Relaxed crystal structures

WRu7 (P-6m2), relaxed in r2SCAN:
{"group": "P-6m2", "cell": {"a": 5.44, "c": 4.299}, "sites": [["W", "1a", 0, 0, 0], ["Ru", "1d", "1/3", "2/3", 0.5], ["Ru", "3j", 0.4966, 0.5034, 0], ["Ru", "3k", 0.8309, 0.1691, 0.5]]}

W9Si18H (I-4m2), no spin, relaxed in r2SCAN:
{"group": "I-4m2", "cell": {"a": 9.672, "c": 7.804}, "sites": [["H", "2a", 0, 0, 0], ["W", "2d", 0, 0.5, 0.75], ["W", "8i", 0.1659, 0, 0.2492], ["W", "8h", 0.1668, 0.6668, 0.25], ["Si", "4f", 0, 0.5, 0.0841], ["Si", "8i", 0.1765, 0, 0.9132], ["Si", "8i", 0.1661, 0, 0.5842], ["Si", "16j", 0.3342, 0.1676, 0.0858]]}

W4ReSi10 (I4/m), relaxed in r2SCAN:
{"group": "I4/m", "cell": {"a": 7.165, "c": 7.787}, "sites": [["Re", "2a", 0, 0, 0], ["W", "8h", 0.2006, 0.3989, 0], ["Si", "4e", 0, 0, 0.3342], ["Si", "16i", 0.1996, 0.3998, 0.3344]]}

W4ReSi10 (I4/m), relaxed in MS2:
{"group": "I4/m", "cell": {"a": 7.138, "c": 7.806}, "sites": [["Re", "2a", 0, 0, 0], ["W", "8h", 0.2005, 0.3986, 0], ["Si", "4e", 0, 0, 0.3339], ["Si", "16i", 0.1999, 0.4, 0.334]]}

WSi2 (I4/mmm), relaxed in MS2:
{"group": "I4/mmm", "cell": {"a": 3.2, "c": 7.817}, "sites": [["W", "2a", 0, 0, 0], ["Si", "4e", 0, 0, 0.3345]]}

WOsB4 (Pmmn), relaxed in r2SCAN:
{"group": "Pmmn", "origin": 2, "cell": {"a": 2.892, "b": 7.516, "c": 5.08}, "sites": [["W", "2a", 0.25, 0.25, 0.0886], ["Os", "2b", 0.25, 0.75, 0.421], ["B", "4e", 0.25, 0.545, 0.0819], ["B", "4e", 0.25, 0.0477, 0.4125]]}

W8OsSi18 (I4/mmm), relaxed in r2SCAN:
{"group": "I4/mmm", "cell": {"a": 9.626, "c": 7.789}, "sites": [["Os", "2a", 0, 0, 0], ["W", "8i", 0.3327, 0, 0], ["W", "8h", 0.3342, 0.3342, 0], ["Si", "4e", 0, 0, 0.3355], ["Si", "16n", 0, 0.3332, 0.3338], ["Si", "16m", 0.3323, 0.3323, 0.3346]]}

WReAlSi3 (Amm2), relaxed in r2SCAN:
{"group": "Amm2", "cell": {"a": 4.524, "b": 4.524, "c": 7.877}, "sites": [["W", "2a", 0, 0, 0], ["Re", "2b", 0.5, 0, 0.4958], ["Si", "2a", 0, 0, 0.3312], ["Si", "2a", 0, 0, 0.6612], ["Si", "2b", 0.5, 0, 0.1542], ["Al", "2b", 0.5, 0, 0.826]]}

W3TcSi8 (P4/mmm), relaxed in r2SCAN:
{"group": "P4/mmm", "cell": {"a": 4.524, "c": 7.789}, "sites": [["Tc", "1a", 0, 0, 0], ["W", "1c", 0.5, 0.5, 0], ["W", "2e", 0, 0.5, 0.5], ["Si", "2g", 0, 0, 0.3348], ["Si", "2h", 0.5, 0.5, 0.333], ["Si", "4i", 0, 0.5, 0.1654]]}

W3ReSi8 (P4/mmm), relaxed in r2SCAN:
{"group": "P4/mmm", "cell": {"a": 4.527, "c": 7.792}, "sites": [["Re", "1a", 0, 0, 0], ["W", "1c", 0.5, 0.5, 0], ["W", "2e", 0, 0.5, 0.5], ["Si", "2g", 0, 0, 0.3352], ["Si", "2h", 0.5, 0.5, 0.3332], ["Si", "4i", 0, 0.5, 0.166]]}

W3TcSi8 (Cmcm), relaxed in r2SCAN:
{"group": "Cmcm", "cell": {"a": 9.05, "b": 9.052, "c": 7.786}, "sites": [["Tc", "4c", 0, 0.1226, 0.25], ["W", "4c", 0, 0.6263, 0.25], ["W", "8g", 0.2516, 0.3754, 0.25], ["Si", "8f", 0, 0.125, 0.5843], ["Si", "8f", 0, 0.6251, 0.5855], ["Si", "16h", 0.25, 0.3749, 0.5839]]}

W4ReSi10 (Immm), relaxed in r2SCAN:
{"group": "Immm", "cell": {"a": 16.014, "b": 3.208, "c": 7.787}, "sites": [["Re", "2a", 0, 0, 0], ["W", "4e", 0.1988, 0, 0], ["W", "4e", 0.4009, 0, 0], ["Si", "4i", 0, 0, 0.334], ["Si", "8m", 0.1999, 0, 0.3349], ["Si", "8m", 0.3997, 0, 0.334]]}

W4ReSi10 (I4/mmm), relaxed in r2SCAN:
{"group": "I4/mmm", "cell": {"a": 3.207, "c": 38.91}, "sites": [["Re", "2a", 0, 0, 0], ["W", "4e", 0, 0, 0.1997], ["W", "4e", 0, 0, 0.401], ["Si", "4e", 0, 0, 0.0667], ["Si", "4e", 0, 0, 0.133], ["Si", "4e", 0, 0, 0.267], ["Si", "4e", 0, 0, 0.3332], ["Si", "4e", 0, 0, 0.4669]]}
